Relaxed structures: Pnma K2SO4(100) on Fd-3m ZnGa2O4(111)

1 cell of K2SO4(100) on 2 of ZnGa2O4(111), with [010] along [1-10]; the film is strained by +3.7% and +2.7% in the plane and −1.6% along its normal. The learned potential PET-MAD placed the film on the substrate, for up to three pairs of terminations. DFT then relaxed up to 6 Å on each side of the interface, with the rest of the substrate held and the rest of the film rigid, and the same atoms of each slab alone.

The interface (32 Ga, 20 K, 104 O, 10 S and 16 Zn atoms), relaxed in r2SCAN+rVV10:
182
Lattice="-2.9424 5.0964 0 -8.8272 -5.0964 0 0 0 51.2" pbc="T T F"
Ga -5.886 3.393 6.833
Zn -5.973 -3.449 7.533
Zn -2.861 1.744 7.567
O -2.982 -0.127 7.677
O -7.248 2.604 7.694
O -4.54 2.577 7.686
O -10.18 -2.481 7.895
O -7.443 -2.467 7.852
O -8.798 -0.116 7.853
O -5.845 0.022 8.001
O -0.044 -0.025 7.985
Ga -8.789 -3.37 8.844
Ga -7.383 -0.867 8.825
Ga -10.254 -0.83 8.842
Ga -4.491 -0.826 9.029
Ga -5.906 1.618 9.029
Ga -4.317 4.302 9.057
O -2.935 -1.694 9.876
O -8.808 -1.688 9.982
O -7.503 -4.332 10.121
O -4.504 0.796 10.136
O -5.855 -1.556 10.158
O -7.217 0.804 10.16
O -1.366 0.766 10.161
O -2.961 3.531 10.162
Zn -5.932 -3.425 10.788
Zn -2.898 1.725 10.823
Ga -8.792 -5.076 11.364
Ga -5.921 -0.02 11.39
Zn -8.835 -1.703 11.911
Zn -2.934 -1.694 11.969
O -8.827 -3.553 12.64
O -10.433 -0.772 12.64
O -7.222 -0.772 12.64
O -4.548 -0.772 12.64
O -1.337 -0.772 12.64
O -5.885 1.544 12.64
O -5.885 -3.398 12.749
O -2.942 1.699 12.749
Ga -7.356 -4.247 13.786
Ga -5.885 -1.699 13.786
Ga -7.356 0.849 13.786
Ga -4.414 0.849 13.786
Ga -1.471 0.849 13.786
Ga -2.942 3.398 13.786
O -5.885 0 14.823
O 0 0 14.823
O -7.222 -2.626 14.933
O -4.548 -2.626 14.933
O -8.827 0.155 14.933
O -2.942 0.155 14.933
O -4.279 2.471 14.933
O -1.606 2.471 14.933
Zn -8.827 -1.699 15.588
Zn -2.942 -1.699 15.588
Ga -5.885 -3.398 16.189
Ga -2.942 1.699 16.189
Zn -5.885 0 16.789
Zn 0 0 16.789
O -7.222 -4.169 17.445
O -5.885 -1.854 17.445
O -7.49 0.927 17.445
O -4.279 0.927 17.445
O -1.605 0.927 17.445
O -2.942 3.243 17.445
O -8.827 -1.699 17.554
O -2.942 -1.699 17.554
Ga -7.356 -2.548 18.591
Ga -4.414 -2.548 18.591
Ga -8.827 0 18.591
Ga -2.942 0 18.591
Ga -4.414 2.548 18.591
Ga -1.471 2.548 18.591
O -5.885 -3.398 19.628
O -2.942 1.699 19.628
O -8.827 -3.243 19.738
O -10.164 -0.927 19.738
O -7.49 -0.927 19.738
O -4.279 -0.927 19.738
O -1.605 -0.927 19.738
O -5.885 1.854 19.738
Zn -11.761 0.004 20.415
Zn -5.895 -0.006 20.411
Ga -8.843 -1.703 21.006
Ga -2.924 -1.685 20.982
Zn -8.86 1.672 21.574
Zn -2.899 1.72 21.556
O -7.463 -2.452 22.219
O -4.305 -2.483 22.245
O -8.803 -0.149 22.231
O -2.952 -0.141 22.242
O -4.542 2.603 22.224
O -10.147 -2.479 22.262
O -5.898 -0.008 22.443
O -2.937 5.08 22.36
Ga -8.785 -3.425 23.431
Ga -7.401 -0.876 23.372
Ga -4.365 -0.888 23.381
Ga -5.892 1.753 23.36
Ga -4.359 4.252 23.438
Ga -10.284 -0.821 23.503
O -7.425 -4.275 24.443
O -8.776 -1.685 24.397
O -5.87 3.389 24.395
O -1.324 0.746 24.545
O -4.541 0.776 24.547
Zn -2.89 1.677 24.48
O -2.926 3.501 24.512
O -5.846 -1.522 24.698
O -7.216 0.804 24.691
Zn -5.946 -3.419 25.139
Ga -5.833 0.059 25.641
K -9.361 -2.778 26.53
K -4.347 3.959 26.618
O -6.599 -3.231 27.112
O -5.6 0.55 27.43
O -3.274 1.354 27.62
O -9.793 -0.503 27.775
O -3.799 -1.014 27.855
S -4.215 0.354 28.144
S -9.803 0.898 28.224
O -8.186 -3.837 28.808
K -7.176 -1.122 29.01
O -8.756 1.091 29.251
O -4.504 0.57 29.568
K -6.642 2.457 29.981
K -1.789 1.952 30.052
O -4.267 3.978 30.336
K -10.206 0.612 31.425
O -8.405 -1.725 31.523
O -5.982 -1.841 31.595
O -7.085 0.312 31.622
S -4.269 3.965 31.81
S -7.171 -1.094 32.086
O -1.325 0.273 32.325
O -3.069 3.245 32.322
O -5.476 3.262 32.336
K -4.283 0.555 32.538
O -7.211 -1.124 33.558
K -7.589 2.029 33.693
K -9.715 -2.563 33.841
O -10.096 0.581 33.978
K -4.192 4.01 34.995
O -4.214 -0.804 35.205
O -5.408 1.324 35.216
O -3.001 1.302 35.201
S -10.094 0.597 35.45
S -4.209 0.598 35.713
O -8.354 -3.78 35.949
O -10.093 -0.805 35.959
O -8.889 1.305 35.963
K -7.135 -1.084 36.172
O -4.21 0.583 37.185
K -6.777 2.537 37.323
K -1.702 2.026 37.473
O -4.269 3.976 37.609
K -10.17 0.556 38.625
O -6.015 -1.855 38.843
O -8.422 -1.83 38.83
O -7.205 0.273 38.843
S -4.269 3.965 39.081
S -7.214 -1.132 39.35
O -1.329 0.265 39.607
O -5.479 3.266 39.59
O -3.06 3.259 39.595
K -4.331 0.534 39.794
O -7.204 -1.123 40.825
K -7.588 2.057 40.899
K -9.713 -2.579 41.129
O -9.949 0.695 41.19
O -4.034 -0.713 42.333
O -5.323 1.373 42.314
K -4.046 4.078 42.346
S -10.049 0.634 42.669
O -8.343 -3.781 43.11
O -10.061 -0.779 43.104
S -4.377 0.524 43.105
O -8.857 1.33 43.266
K -7.386 -1.225 43.417
O -3.148 1.289 43.366
K -6.789 2.515 44.322
O -5.073 0.107 44.36

The strained slab of Pnma K2SO4(100) alone (20 K, 40 O and 10 S atoms), relaxed in r2SCAN+rVV10:
70
Lattice="-2.9424 5.0964 0 -8.8272 -5.0964 0 0 0 30.72" pbc="T T F"
K -9.779 -2.581 6.607
O -10.981 0.07 6.572
O -9.152 1.409 7.533
K -4.474 3.884 7.529
O -2.994 1.336 7.685
S -10.299 0.535 7.816
O -5.422 1.313 7.834
O -4.188 -0.775 7.886
S -4.184 0.647 8.292
O -8.352 -3.8 8.633
K -6.977 -1.099 8.591
O -9.841 -0.674 8.573
O -4.09 0.739 9.768
K -6.754 2.5 9.838
K -1.708 2.07 10.035
O -4.26 3.977 10.122
K -10.217 0.526 11.14
O -6.021 -1.854 11.339
O -7.23 0.251 11.33
O -8.44 -1.845 11.368
S -4.265 3.968 11.597
S -7.226 -1.143 11.859
O -1.32 0.276 12.105
O -3.063 3.248 12.102
O -5.471 3.265 12.117
K -4.278 0.558 12.319
O -7.205 -1.121 13.338
K -7.583 2.032 13.473
K -9.709 -2.56 13.622
O -10.09 0.584 13.759
K -4.186 4.013 14.775
O -4.208 -0.801 14.986
O -5.402 1.327 14.996
O -2.995 1.305 14.982
S -10.088 0.599 15.231
S -4.203 0.601 15.494
O -8.348 -3.778 15.729
O -10.087 -0.803 15.739
O -8.883 1.308 15.743
K -7.129 -1.081 15.952
O -4.204 0.586 16.966
K -6.772 2.54 17.103
K -1.696 2.029 17.254
O -4.263 3.978 17.389
K -10.164 0.559 18.406
O -6.009 -1.853 18.624
O -8.416 -1.827 18.61
O -7.199 0.276 18.624
S -4.264 3.968 18.862
S -7.208 -1.129 19.131
O -1.323 0.268 19.388
O -5.473 3.269 19.371
O -3.054 3.262 19.375
K -4.325 0.537 19.575
O -7.198 -1.121 20.605
K -7.582 2.06 20.68
K -9.708 -2.576 20.91
O -9.944 0.698 20.97
O -4.029 -0.71 22.113
O -5.317 1.376 22.095
K -4.04 4.081 22.127
S -10.043 0.637 22.45
O -8.337 -3.778 22.891
O -10.055 -0.777 22.884
S -4.371 0.527 22.885
O -8.851 1.333 23.047
O -3.143 1.292 23.147
K -7.38 -1.222 23.198
O -5.067 0.11 24.141
K -6.783 2.518 24.102

The interface (32 Ga, 20 K, 104 O, 10 S and 16 Zn atoms), relaxed in r2SCAN+rVV10:
182
Lattice="-2.9424 5.0964 0 -8.8272 -5.0964 0 0 0 51.2" pbc="T T F"
Ga -5.886 3.393 6.589
Zn -5.973 -3.449 7.289
Zn -2.861 1.744 7.323
O -2.982 -0.127 7.434
O -4.54 2.577 7.442
O -7.248 2.604 7.451
O -7.443 -2.467 7.608
O -8.798 -0.116 7.61
O -10.18 -2.481 7.652
O -0.044 -0.025 7.742
O -5.845 0.022 7.758
Ga -8.789 -3.37 8.601
Ga -7.383 -0.867 8.582
Ga -10.254 -0.83 8.598
Ga -4.491 -0.826 8.785
Ga -5.906 1.618 8.786
Ga -4.317 4.302 8.814
O -2.935 -1.694 9.632
O -8.808 -1.688 9.739
O -7.503 -4.332 9.878
O -5.855 -1.556 9.914
O -7.217 0.804 9.916
O -4.504 0.796 9.893
O -1.366 0.766 9.917
O -2.961 3.531 9.918
Zn -5.932 -3.425 10.544
Zn -2.898 1.725 10.579
Ga -8.792 -5.076 11.12
Ga -5.921 -0.02 11.146
Zn -8.835 -1.703 11.667
Zn -2.934 -1.694 11.726
O -8.827 -3.553 12.396
O -10.433 -0.772 12.396
O -7.222 -0.772 12.396
O -4.548 -0.772 12.396
O -1.337 -0.772 12.396
O -5.885 1.544 12.396
O -5.885 -3.398 12.506
O -2.942 1.699 12.506
Ga -7.356 -4.247 13.543
Ga -5.885 -1.699 13.543
Ga -7.356 0.849 13.543
Ga -4.414 0.849 13.543
Ga -1.471 0.849 13.543
Ga -2.942 3.398 13.543
O -5.885 0 14.579
O 0 0 14.579
O -7.222 -2.626 14.689
O -4.548 -2.626 14.689
O -8.827 0.155 14.689
O -2.942 0.155 14.689
O -4.279 2.471 14.689
O -1.606 2.471 14.689
Zn -8.827 -1.699 15.344
Zn -2.942 -1.699 15.344
Ga -5.885 -3.398 15.945
Ga -2.942 1.699 15.945
Zn -5.885 0 16.546
Zn 0 0 16.546
O -7.222 -4.169 17.201
O -5.885 -1.854 17.201
O -7.49 0.927 17.201
O -4.279 0.927 17.201
O -1.605 0.927 17.201
O -2.942 3.243 17.201
O -8.827 -1.699 17.311
O -2.942 -1.699 17.311
Ga -7.356 -2.548 18.347
Ga -4.414 -2.548 18.347
Ga -8.827 0 18.347
Ga -2.942 0 18.347
Ga -4.414 2.548 18.347
Ga -1.471 2.548 18.347
O -5.885 -3.398 19.384
O -2.942 1.699 19.384
O -8.827 -3.243 19.494
O -10.164 -0.927 19.494
O -7.49 -0.927 19.494
O -4.279 -0.927 19.494
O -1.605 -0.927 19.494
O -5.885 1.854 19.494
Zn -5.895 -0.004 20.145
Zn -8.818 -5.089 20.201
Ga -5.855 3.399 20.728
Ga -8.863 -1.71 20.771
Zn -8.867 1.662 21.324
Zn -2.895 1.728 21.326
O -10.163 -2.461 22.043
O -7.486 -2.478 21.967
O -8.815 -0.151 22.012
O -2.941 -0.144 21.971
O -7.237 2.591 21.958
O -4.532 2.611 21.987
O -8.818 -5.09 22.156
O -5.892 0.012 22.166
Ga -4.369 -0.886 23.046
Ga -7.413 -0.914 23.099
Ga -5.872 1.739 23.103
Ga -8.817 -3.415 23.243
Ga -1.438 -0.823 23.203
Ga -10.299 -0.838 23.33
O -5.925 3.372 24.105
O -8.778 -1.704 24.195
O -5.854 -1.58 24.248
O -7.42 -4.27 24.273
O -1.376 0.77 24.314
O -2.994 3.577 24.325
O -7.172 0.763 24.441
O -4.521 0.757 24.358
Zn -2.892 1.777 24.425
Zn -8.807 1.669 24.761
Ga -5.83 -0.101 25.322
K -2.266 -0.864 26.332
K -8.647 -3.748 26.546
O -5.989 -2.835 26.907
O -5.372 -0.455 27.064
S -5.435 -1.828 27.817
O -9.956 -1.703 27.869
O -2.429 1.334 27.853
O -3.557 3.458 28.093
O -4.051 -2.115 28.206
S -2.309 2.716 28.416
O -6.282 -1.577 28.974
K -5.05 1.319 29.027
O -2.212 2.603 29.9
K -1.748 -0.216 30.036
K -8.693 -0.998 30.094
O -8.126 -4.015 30.328
K -5.285 -2.32 31.393
O -4.066 0.338 31.538
O -6.482 0.46 31.56
O -5.185 2.499 31.574
S -8.14 -4.019 31.8
S -5.234 1.095 32.074
O -8.14 -2.615 32.315
O -9.884 0.357 32.312
O -0.522 0.375 32.327
K -2.271 2.764 32.529
O -5.198 1.085 33.548
K -2.635 -0.858 33.683
K -7.703 -0.354 33.832
O -5.141 -2.306 33.969
K -8.064 -3.974 34.985
O -9.816 -1.586 35.192
O -2.202 1.405 35.196
O -3.395 3.533 35.207
S -5.14 -2.291 35.441
S -2.197 2.807 35.704
O -6.341 -1.571 35.94
O -8.081 1.404 35.949
O -3.935 -1.582 35.953
K -5.122 1.125 36.163
O -2.198 2.792 37.176
K -1.823 -0.35 37.313
K -8.517 -0.861 37.464
O -8.141 -4.008 37.599
K -5.215 -2.332 38.616
O -6.41 0.379 38.82
O -4.002 0.354 38.834
O -5.193 2.482 38.834
S -8.142 -4.019 39.072
S -5.199 1.078 39.337
O -8.147 -2.622 39.587
O -9.872 0.374 39.574
O -0.523 0.377 39.594
K -2.27 2.771 39.787
O -5.201 1.082 40.815
K -2.665 -0.86 41.057
K -7.67 -0.348 41.099
O -5.253 -2.336 41.334
K -8.177 -4.041 42.151
O -9.752 -1.549 42.373
O -2.138 1.451 42.433
O -3.345 3.544 42.449
S -5.226 -2.327 42.817
S -2.127 2.848 42.937
O -6.44 -1.615 43.32
O -4.007 -1.645 43.305
O -8.194 1.359 43.312
K -4.901 1.253 43.377
O -2.055 2.879 44.411
K -8.562 -0.863 44.618

The strained slab of Pnma K2SO4(100) alone (20 K, 40 O and 10 S atoms), relaxed in r2SCAN+rVV10:
70
Lattice="-2.9424 5.0964 0 -8.8272 -5.0964 0 0 0 32" pbc="T T F"
K -2.612 -0.88 6.979
O -4.988 -2.165 7.168
K -7.824 -3.794 8.191
O -1.858 1.304 8.213
O -3.632 2.967 8.2
O -10.124 -1.43 8.273
S -5.082 -2.198 8.637
S -2.271 2.648 8.724
O -6.321 -1.529 9.112
O -8.02 1.502 9.143
O -3.9 -1.477 9.216
K -5.303 1.055 9.427
O -2.322 2.609 10.206
K -8.592 -0.839 10.49
K -1.765 -0.389 10.463
O -8.147 -4.032 10.758
K -5.222 -2.322 11.787
O -3.995 0.347 12.005
O -6.417 0.371 11.978
O -5.195 2.46 11.992
S -8.149 -4.034 12.237
S -5.201 1.061 12.502
O -8.149 -2.632 12.741
O -9.892 0.341 12.738
O -0.53 0.358 12.753
K -2.28 2.747 12.955
O -5.207 1.068 13.974
K -2.643 -0.875 14.109
K -7.711 -0.371 14.258
O -5.149 -2.323 14.395
K -8.073 -3.991 15.411
O -9.824 -1.603 15.618
O -2.21 1.388 15.621
O -3.404 3.516 15.632
S -5.148 -2.308 15.867
S -2.205 2.791 16.129
O -6.35 -1.588 16.365
O -3.943 -1.599 16.379
O -8.089 1.387 16.375
K -5.131 1.109 16.588
O -2.206 2.775 17.602
K -1.831 -0.367 17.739
K -8.526 -0.878 17.89
O -8.149 -4.025 18.025
K -5.224 -2.348 19.041
O -6.418 0.362 19.246
O -4.011 0.337 19.259
O -5.201 2.465 19.259
S -8.15 -4.036 19.497
S -5.208 1.061 19.763
O -8.155 -2.639 20.013
O -9.881 0.357 20
O -0.532 0.36 20.019
K -2.279 2.754 20.213
O -5.209 1.065 21.241
K -2.674 -0.876 21.483
K -7.678 -0.365 21.524
O -5.262 -2.353 21.76
K -8.185 -4.058 22.577
O -9.76 -1.566 22.799
O -2.147 1.434 22.858
O -3.354 3.527 22.875
S -5.234 -2.344 23.242
S -2.136 2.832 23.363
O -4.015 -1.662 23.731
O -6.448 -1.632 23.746
O -8.203 1.343 23.737
K -4.91 1.236 23.803
O -2.063 2.862 24.837
K -8.571 -0.88 25.044
